Relaxed structures: RbMg2AsS

In RbMg2AsS, a fraction x of the Rb atoms was replaced by K. Every composition used one cell of 10 atoms with 2 of these sites, and the atoms and the lattice relaxed.

RbMg2AsS (started in I-4m2), relaxed in optB88-vdW (SIESTA):
{"group": "F222", "cell": {"a": 6.555, "b": 6.556, "c": 14.497}, "sites": [["As", "4b", 0, 0, 0.5], ["Mg", "8h", 0.25, 0.25, 0.5849], ["Rb", "4c", 0.25, 0.25, 0.25], ["S", "4d", 0.25, 0.25, 0.75]]}

KRbMg4As2S2 (C222), relaxed in optB88-vdW (SIESTA):
{"group": "C222", "cell": {"a": 6.478, "b": 14.571, "c": 6.479}, "sites": [["As", "4k", 0.25, 0.25, 0.2501], ["K", "2d", 0, 0, 0.5], ["Mg", "4g", 0, 0.1644, 0], ["Mg", "4h", 0, 0.3356, 0.5], ["Rb", "2b", 0, 0.5, 0], ["S", "2a", 0, 0, 0], ["S", "2c", 0, 0.5, 0.5]]}

KMg2AsS (I-4m2), relaxed in PBE (VASP):
{"group": "I-4m2", "cell": {"a": 4.55, "c": 14.469}, "sites": [["As", "2b", 0, 0, 0.5], ["K", "2c", 0, 0.5, 0.25], ["Mg", "4f", 0, 0.5, 0.5859], ["S", "2d", 0, 0.5, 0.75]]}

KMg2AsS (started in I-4m2), relaxed in optB88-vdW (SIESTA):
{"group": "F222", "cell": {"a": 6.391, "b": 6.393, "c": 14.654}, "sites": [["As", "4b", 0, 0, 0.5], ["K", "4c", 0.25, 0.25, 0.25], ["Mg", "8h", 0.25, 0.25, 0.5864], ["S", "4d", 0.25, 0.25, 0.75]]}
